Relaxed structures from a DFT study of B on C's site at the Frank partial of interstitial type in C (Fd-3m)

They can include metastable forms and reference structures, such as a clean host or a free molecule. Learned potentials proposed many of the starting structures, and made any amorphous part.

The defect in the dipole's cell (BC623, charge -1), relaxed in r2SCAN:
624
Lattice="13.1884 -13.3421 0.0001 13.2961 13.3421 0.0001 0 0 10.0687" pbc="T T T"
C 16.675 -8.15 0.004
C 16.703 -6.622 0.03
C 12.283 -6.461 0.007
C 9.328 -6.072 0.001
C 13.76 -5.959 0.022
C 9.311 -4.506 0.027
C 13.77 -4.42 0.049
C 10.79 -3.916 0.046
C 15.317 3.925 0.045
C 12.336 4.426 0.049
C 16.796 4.517 0.026
C 12.346 5.967 0.022
C 16.778 6.082 0.001
C 13.823 6.469 0.007
C 9.404 6.631 0.03
C 9.431 8.159 0.004
C 18.185 -6.248 0.052
C 18.209 -4.684 0.069
C 19.684 -4.316 0.072
C 15.263 -3.95 0.066
C 19.738 -2.736 0.092
C 15.286 -2.388 0.097
C 10.781 -2.346 0.079
C 7.78 -1.945 0.083
C 16.78 -1.911 0.125
C 12.288 -1.816 0.087
C 12.3 -0.249 0.113
C 13.804 0.257 0.113
C 13.819 1.824 0.086
C 9.318 1.925 0.127
C 18.349 1.974 0.07
C 10.819 2.391 0.097
C 15.329 2.353 0.078
C 6.369 2.745 0.091
C 10.841 3.957 0.067
C 6.423 4.326 0.072
C 7.897 4.694 0.069
C 7.922 6.257 0.052
C 16.751 -0.305 0.183
C 9.326 0.307 0.192
C 7.851 -0.162 0.295
B 18.28 0.185 0.3
C 5.331 -0.902 1.007
C 20.772 0.907 1.014
C 23.574 -1.251 1.144
C 3.877 -0.722 1.073
C 22.239 -0.705 1.096
C 3.867 0.714 1.094
C 22.227 0.731 1.074
C 2.533 1.26 1.143
C 12.997 -12.576 1.157
C 15.849 -10.583 1.205
C 11.586 -10.528 1.19
C 13.008 -10.007 1.204
C 8.634 -8.699 1.218
C 13.014 -8.492 1.233
C 10.09 -8.068 1.231
C 14.475 -8.01 1.248
C 7.134 -6.305 1.241
C 7.115 -4.75 1.244
C 4.12 -3.136 1.19
C 21.95 -3.108 1.225
C 23.446 -2.75 1.205
C 5.549 -2.39 1.182
C 24.911 1.278 1.151
C 20.553 2.398 1.182
C 4.157 3.117 1.224
C 21.983 3.144 1.191
C 18.992 4.762 1.244
C 18.972 6.316 1.241
C 11.631 8.019 1.248
C 16.015 8.078 1.231
C 13.092 8.501 1.233
C 17.472 8.708 1.218
C 13.098 10.016 1.204
C 14.52 10.538 1.189
C 14.49 12.074 1.151
C 13.109 12.585 1.157
C 17.395 -8.724 1.26
C 18.911 -6.848 1.311
C 10.072 -6.537 1.255
C 14.493 -6.488 1.275
C 15.977 -6.054 1.293
C 11.542 -5.964 1.271
C 20.41 -4.931 1.309
C 16 -4.504 1.319
C 11.536 -4.417 1.298
C 17.489 -4.084 1.337
C 8.565 -4.036 1.289
C 13.028 -3.895 1.313
C 8.534 -2.418 1.331
C 13.036 -2.339 1.341
C 10.033 -1.831 1.348
C 16.077 1.839 1.344
C 13.071 2.347 1.34
C 17.582 2.437 1.323
C 13.078 3.902 1.313
C 17.539 4.048 1.292
C 8.619 4.096 1.337
C 14.571 4.425 1.298
C 10.107 4.513 1.319
C 5.697 4.939 1.309
C 14.564 5.972 1.271
C 10.129 6.063 1.293
C 11.614 6.497 1.275
C 16.035 6.547 1.255
C 7.196 6.856 1.311
C 8.712 8.733 1.261
C 17.526 -2.488 1.374
C 19.027 -2.085 1.434
C 14.543 -1.841 1.357
C 14.544 -0.266 1.386
C 10.06 -0.233 1.412
C 16.039 0.236 1.406
C 11.556 0.276 1.382
C 11.562 1.849 1.357
C 7.085 2.098 1.422
C 8.582 2.502 1.375
C 19.01 -0.442 1.689
C 7.121 0.436 1.665
C 5.733 -0.067 2.156
C 20.383 0.068 2.17
C 21.477 -1.039 2.349
C 4.637 1.048 2.342
C 13.672 -12.064 2.42
C 3.356 -2.729 2.435
C 3.25 -1.242 2.362
C 1.861 -0.753 2.397
C 24.252 -0.748 2.405
C 1.855 0.757 2.404
C 24.246 0.762 2.398
C 22.856 1.251 2.364
C 22.75 2.738 2.435
C 12.434 12.073 2.42
C 13.712 -10.525 2.457
C 10.865 -10.033 2.454
C 15.155 -10.045 2.469
C 10.837 -8.529 2.483
C 15.193 -8.545 2.501
C 16.675 -8.15 2.521
C 12.286 -7.986 2.497
C 7.867 -6.742 2.499
C 16.703 -6.623 2.547
C 12.284 -6.461 2.524
C 9.328 -6.072 2.518
C 13.761 -5.958 2.539
C 9.311 -4.506 2.544
C 6.379 -4.32 2.491
C 6.321 -2.762 2.478
C 21.244 -2.512 2.479
C 4.864 2.521 2.477
C 19.783 2.77 2.478
C 19.727 4.329 2.491
C 16.795 4.519 2.544
C 21.186 5.063 2.485
C 12.346 5.967 2.539
C 16.777 6.083 2.519
C 13.823 6.469 2.524
C 9.404 6.631 2.547
C 18.239 6.752 2.499
C 13.82 7.995 2.497
C 9.431 8.159 2.522
C 18.216 8.289 2.485
C 15.269 8.539 2.483
C 10.914 8.554 2.501
C 15.241 10.042 2.454
C 10.951 10.054 2.47
C 12.394 10.534 2.457
C 18.185 -6.249 2.569
C 18.21 -4.685 2.586
C 13.771 -4.418 2.566
C 19.686 -4.32 2.591
C 10.79 -3.916 2.563
C 15.266 -3.948 2.583
C 19.739 -2.744 2.611
C 15.287 -2.383 2.614
C 10.781 -2.346 2.596
C 7.78 -1.945 2.6
C 16.789 -1.916 2.642
C 12.288 -1.816 2.604
C 12.299 -0.249 2.632
C 13.801 0.257 2.632
C 13.818 1.824 2.604
C 9.318 1.925 2.644
C 18.329 1.958 2.597
C 10.819 2.391 2.615
C 15.328 2.354 2.593
C 6.369 2.745 2.608
C 15.317 3.925 2.562
C 10.841 3.957 2.584
C 6.423 4.326 2.589
C 12.336 4.426 2.566
C 7.897 4.693 2.586
C 7.922 6.257 2.569
C 16.783 -0.301 2.705
C 9.326 0.307 2.709
C 7.851 -0.162 2.812
C 18.266 0.155 2.819
C 5.331 -0.902 3.525
C 20.778 0.906 3.526
C 3.877 -0.722 3.59
C 22.243 -0.706 3.615
C 3.867 0.714 3.611
C 22.232 0.731 3.594
C 12.997 -12.576 3.675
C 15.849 -10.583 3.722
C 11.587 -10.528 3.707
C 13.008 -10.007 3.721
C 8.634 -8.699 3.735
C 13.014 -8.492 3.75
C 10.091 -8.068 3.748
C 4.12 -3.136 3.707
C 21.951 -3.108 3.742
C 23.447 -2.751 3.723
C 5.549 -2.39 3.699
C 23.576 -1.252 3.663
C 2.533 1.26 3.661
C 24.912 1.278 3.669
C 20.557 2.397 3.699
C 4.157 3.116 3.741
C 21.985 3.144 3.707
C 16.015 8.078 3.748
C 13.092 8.501 3.75
C 17.472 8.708 3.735
C 13.098 10.016 3.721
C 14.52 10.538 3.707
C 14.491 12.074 3.668
C 13.109 12.585 3.675
C 17.394 -8.724 3.777
C 14.475 -8.01 3.765
C 18.912 -6.849 3.828
C 10.072 -6.537 3.772
C 14.493 -6.488 3.792
C 7.134 -6.305 3.758
C 15.977 -6.055 3.81
C 11.542 -5.964 3.788
C 20.41 -4.933 3.827
C 7.115 -4.75 3.761
C 16 -4.504 3.836
C 11.537 -4.416 3.815
C 8.565 -4.037 3.806
C 13.029 -3.894 3.83
C 8.534 -2.418 3.848
C 17.575 2.429 3.846
C 13.078 3.903 3.83
C 17.54 4.047 3.806
C 14.571 4.425 3.815
C 10.107 4.513 3.837
C 18.992 4.76 3.761
C 5.697 4.939 3.826
C 14.564 5.972 3.788
C 10.13 6.063 3.81
C 18.972 6.315 3.758
C 11.614 6.497 3.793
C 16.034 6.548 3.773
C 7.196 6.855 3.829
C 11.631 8.019 3.765
C 8.713 8.732 3.778
C 17.489 -4.088 3.854
C 17.525 -2.494 3.892
C 13.036 -2.339 3.858
C 19.023 -2.091 3.94
C 10.033 -1.831 3.865
C 14.545 -1.841 3.874
C 14.549 -0.268 3.898
C 10.059 -0.233 3.93
C 16.049 0.24 3.927
C 11.555 0.276 3.899
C 11.562 1.849 3.875
C 16.075 1.839 3.863
C 7.085 2.098 3.939
C 13.071 2.347 3.858
C 8.582 2.502 3.893
C 8.619 4.096 3.854
C 18.983 -0.424 4.189
C 7.121 0.436 4.183
C 5.732 -0.067 4.673
C 20.375 0.077 4.676
C 13.672 -12.064 4.937
C 3.25 -1.242 4.88
C 21.47 -1.04 4.862
C 1.861 -0.753 4.914
C 24.253 -0.748 4.923
C 1.855 0.757 4.922
C 24.247 0.762 4.916
C 4.637 1.048 4.86
C 22.858 1.251 4.881
C 12.435 12.073 4.938
C 13.712 -10.525 4.974
C 10.865 -10.033 4.971
C 15.155 -10.045 4.987
C 10.837 -8.529 5
C 15.193 -8.545 5.018
C 16.675 -8.151 5.038
C 12.286 -7.986 5.014
C 7.867 -6.742 5.016
C 12.284 -6.461 5.041
C 9.328 -6.072 5.036
C 6.379 -4.32 5.008
C 6.321 -2.762 4.995
C 3.356 -2.729 4.952
C 21.243 -2.512 4.995
C 4.864 2.52 4.994
C 22.751 2.739 4.953
C 19.785 2.77 4.995
C 19.727 4.329 5.007
C 21.186 5.063 5.002
C 16.777 6.082 5.035
C 13.823 6.47 5.041
C 18.239 6.752 5.016
C 13.82 7.995 5.014
C 9.432 8.159 5.039
C 18.216 8.289 5.002
C 15.269 8.539 5
C 10.914 8.553 5.019
C 15.241 10.043 4.971
C 10.951 10.053 4.987
C 12.394 10.534 4.974
C 16.703 -6.623 5.064
C 18.185 -6.25 5.086
C 13.761 -5.958 5.056
C 18.21 -4.686 5.103
C 9.311 -4.506 5.061
C 13.771 -4.418 5.084
C 19.685 -4.32 5.106
C 10.79 -3.916 5.08
C 15.266 -3.949 5.101
C 19.737 -2.739 5.126
C 15.287 -2.383 5.131
C 10.781 -2.346 5.113
C 7.78 -1.945 5.117
C 12.289 -1.816 5.121
C 12.3 -0.249 5.148
C 13.806 0.257 5.148
C 13.819 1.824 5.121
C 18.326 1.955 5.117
C 10.819 2.392 5.132
C 15.328 2.353 5.112
C 6.369 2.745 5.126
C 15.317 3.925 5.08
C 10.84 3.957 5.101
C 6.423 4.326 5.106
C 12.336 4.426 5.084
C 16.796 4.517 5.061
C 7.897 4.693 5.104
C 12.346 5.967 5.056
C 7.922 6.256 5.086
C 9.404 6.631 5.064
C 16.789 -1.917 5.161
C 16.78 -0.299 5.226
C 9.325 0.307 5.226
C 9.318 1.925 5.161
C 7.851 -0.162 5.329
C 18.256 0.167 5.333
C 5.331 -0.902 6.042
C 20.776 0.911 6.04
C 3.877 -0.722 6.107
C 22.238 -0.705 6.131
C 3.867 0.714 6.129
C 22.229 0.731 6.108
C 12.997 -12.576 6.192
C 15.849 -10.583 6.239
C 11.586 -10.528 6.224
C 13.008 -10.007 6.238
C 4.12 -3.136 6.224
C 23.446 -2.751 6.24
C 5.549 -2.39 6.216
C 23.573 -1.251 6.179
C 2.533 1.26 6.178
C 24.912 1.278 6.187
C 20.557 2.4 6.217
C 21.986 3.145 6.224
C 13.098 10.016 6.239
C 14.52 10.538 6.224
C 14.491 12.074 6.186
C 13.11 12.585 6.192
C 8.634 -8.698 6.252
C 17.394 -8.724 6.295
C 13.014 -8.492 6.267
C 10.091 -8.068 6.265
C 14.475 -8.011 6.282
C 18.911 -6.849 6.346
C 10.072 -6.537 6.29
C 14.493 -6.488 6.31
C 7.134 -6.305 6.275
C 15.977 -6.055 6.327
C 11.542 -5.964 6.305
C 20.41 -4.933 6.343
C 7.115 -4.75 6.278
C 11.537 -4.417 6.333
C 8.565 -4.037 6.323
C 13.029 -3.894 6.347
C 21.95 -3.108 6.259
C 4.157 3.116 6.258
C 13.078 3.903 6.347
C 17.541 4.047 6.323
C 14.57 4.425 6.332
C 18.992 4.76 6.278
C 5.697 4.939 6.343
C 14.564 5.973 6.305
C 10.129 6.063 6.327
C 18.972 6.315 6.275
C 11.614 6.497 6.31
C 16.034 6.548 6.289
C 7.196 6.855 6.345
C 11.631 8.019 6.282
C 16.015 8.078 6.264
C 13.092 8.501 6.267
C 8.712 8.732 6.295
C 17.472 8.709 6.252
C 15.999 -4.505 6.353
C 17.488 -4.088 6.371
C 17.524 -2.496 6.409
C 8.534 -2.418 6.365
C 13.036 -2.339 6.375
C 10.033 -1.831 6.382
C 14.544 -1.841 6.391
C 14.549 -0.268 6.416
C 10.059 -0.233 6.446
C 16.048 0.239 6.448
C 11.556 0.276 6.415
C 11.562 1.849 6.391
C 16.075 1.839 6.383
C 13.071 2.347 6.375
C 17.575 2.428 6.366
C 8.582 2.502 6.41
C 8.619 4.096 6.372
C 10.107 4.513 6.354
C 19.023 -2.094 6.453
C 7.085 2.098 6.456
C 18.982 -0.426 6.69
C 7.121 0.436 6.7
C 5.733 -0.067 7.191
C 20.371 0.08 7.188
C 3.251 -1.242 7.397
C 21.466 -1.038 7.378
C 1.861 -0.753 7.431
C 24.251 -0.748 7.44
C 1.855 0.757 7.439
C 24.245 0.762 7.432
C 4.637 1.048 7.377
C 22.854 1.251 7.399
C 13.672 -12.064 7.454
C 13.712 -10.525 7.491
C 10.865 -10.033 7.489
C 15.155 -10.045 7.504
C 10.837 -8.529 7.518
C 15.193 -8.545 7.535
C 12.286 -7.986 7.532
C 7.867 -6.741 7.533
C 6.379 -4.32 7.525
C 6.321 -2.762 7.512
C 3.356 -2.729 7.469
C 21.241 -2.513 7.511
C 4.864 2.52 7.511
C 22.75 2.739 7.47
C 19.785 2.772 7.513
C 19.728 4.33 7.525
C 21.186 5.064 7.519
C 18.239 6.752 7.533
C 13.82 7.995 7.532
C 18.216 8.289 7.519
C 15.269 8.539 7.517
C 10.914 8.554 7.536
C 15.241 10.042 7.488
C 10.951 10.054 7.504
C 12.394 10.534 7.491
C 12.434 12.073 7.454
C 16.675 -8.151 7.556
C 16.702 -6.623 7.581
C 12.284 -6.461 7.558
C 18.184 -6.25 7.603
C 9.328 -6.072 7.553
C 13.76 -5.959 7.574
C 18.209 -4.687 7.62
C 9.311 -4.506 7.578
C 13.771 -4.418 7.601
C 19.685 -4.321 7.62
C 10.79 -3.916 7.597
C 15.266 -3.949 7.618
C 19.737 -2.746 7.641
C 15.287 -2.384 7.649
C 10.781 -2.346 7.63
C 7.78 -1.945 7.634
C 12.288 -1.817 7.638
C 13.818 1.824 7.638
C 18.328 1.958 7.636
C 10.819 2.391 7.649
C 15.328 2.354 7.632
C 6.369 2.745 7.643
C 15.317 3.925 7.596
C 10.84 3.957 7.618
C 6.423 4.326 7.623
C 12.336 4.426 7.601
C 16.795 4.521 7.577
C 7.897 4.693 7.621
C 12.346 5.967 7.574
C 16.777 6.084 7.551
C 7.922 6.257 7.603
C 13.823 6.469 7.558
C 9.404 6.631 7.581
C 9.431 8.159 7.556
C 16.788 -1.919 7.679
C 16.78 -0.302 7.745
C 12.299 -0.249 7.664
C 9.326 0.307 7.743
C 13.801 0.257 7.664
C 9.318 1.925 7.679
C 7.851 -0.162 7.846
C 18.262 0.147 7.847
C 5.331 -0.902 8.559
C 3.877 -0.722 8.624
C 22.236 -0.705 8.648
C 3.867 0.714 8.646
C 22.225 0.732 8.626
C 20.77 0.912 8.562
C 12.997 -12.576 8.709
C 11.586 -10.528 8.741
C 4.12 -3.136 8.741
C 5.549 -2.39 8.734
C 23.572 -1.251 8.695
C 2.533 1.26 8.695
C 24.911 1.278 8.703
C 20.556 2.402 8.737
C 21.984 3.145 8.742
C 14.52 10.538 8.741
C 14.49 12.074 8.703
C 13.109 12.585 8.709
C 15.849 -10.583 8.756
C 13.008 -10.007 8.756
C 8.634 -8.698 8.77
C 17.394 -8.724 8.812
C 13.014 -8.492 8.784
C 10.09 -8.068 8.782
C 14.475 -8.011 8.799
C 10.072 -6.537 8.807
C 14.492 -6.489 8.827
C 7.134 -6.305 8.792
C 15.977 -6.055 8.844
C 11.542 -5.964 8.822
C 7.115 -4.749 8.796
C 11.536 -4.417 8.85
C 8.565 -4.036 8.841
C 21.95 -3.108 8.776
C 23.445 -2.751 8.756
C 4.157 3.117 8.776
C 17.539 4.049 8.835
C 14.571 4.425 8.85
C 18.992 4.763 8.795
C 14.564 5.972 8.822
C 10.129 6.063 8.845
C 18.972 6.316 8.792
C 11.614 6.497 8.827
C 16.035 6.547 8.806
C 11.631 8.019 8.799
C 16.015 8.078 8.782
C 13.092 8.501 8.784
C 8.712 8.732 8.812
C 17.472 8.708 8.769
C 13.098 10.016 8.756
C 18.911 -6.848 8.863
C 20.409 -4.931 8.86
C 15.999 -4.506 8.871
C 17.487 -4.087 8.888
C 13.028 -3.895 8.865
C 17.524 -2.496 8.926
C 8.534 -2.418 8.882
C 13.035 -2.339 8.892
C 10.033 -1.831 8.899
C 14.543 -1.842 8.908
C 14.544 -0.267 8.928
C 11.556 0.276 8.933
C 11.562 1.849 8.909
C 16.077 1.839 8.899
C 13.071 2.347 8.892
C 17.581 2.442 8.883
C 8.582 2.502 8.927
C 13.078 3.903 8.864
C 8.619 4.096 8.889
C 10.107 4.513 8.871
C 5.697 4.939 8.861
C 7.196 6.856 8.863
C 19.027 -2.09 8.963
C 10.06 -0.233 8.964
C 16.038 0.235 8.966
C 7.085 2.098 8.973
C 19.001 -0.489 9.171
C 7.121 0.436 9.217
C 5.733 -0.067 9.708
C 20.359 0.061 9.698
C 3.25 -1.242 9.914
C 21.468 -1.04 9.897
C 1.861 -0.753 9.948
C 24.244 0.762 9.949
C 4.637 1.048 9.894
C 22.854 1.251 9.915
C 13.672 -12.064 9.971
C 13.712 -10.525 10.008
C 10.864 -10.034 10.006
C 15.155 -10.045 10.021
C 10.836 -8.529 10.035
C 12.285 -7.987 10.049
C 6.379 -4.32 10.042
C 6.321 -2.762 10.029
C 3.356 -2.729 9.986
C 21.243 -2.512 10.029
C 24.251 -0.748 9.956
C 1.855 0.757 9.956
C 4.864 2.521 10.028
C 22.749 2.739 9.987
C 19.778 2.783 10.029
C 19.732 4.334 10.042
C 21.186 5.066 10.036
C 13.82 7.995 10.049
C 18.216 8.288 10.036
C 15.269 8.538 10.035
C 15.241 10.042 10.005
C 10.951 10.054 10.021
C 12.394 10.534 10.008
C 12.434 12.073 9.971
C 15.193 -8.545 10.053
C 7.868 -6.74 10.051
C 18.239 6.752 10.051
C 10.914 8.554 10.053
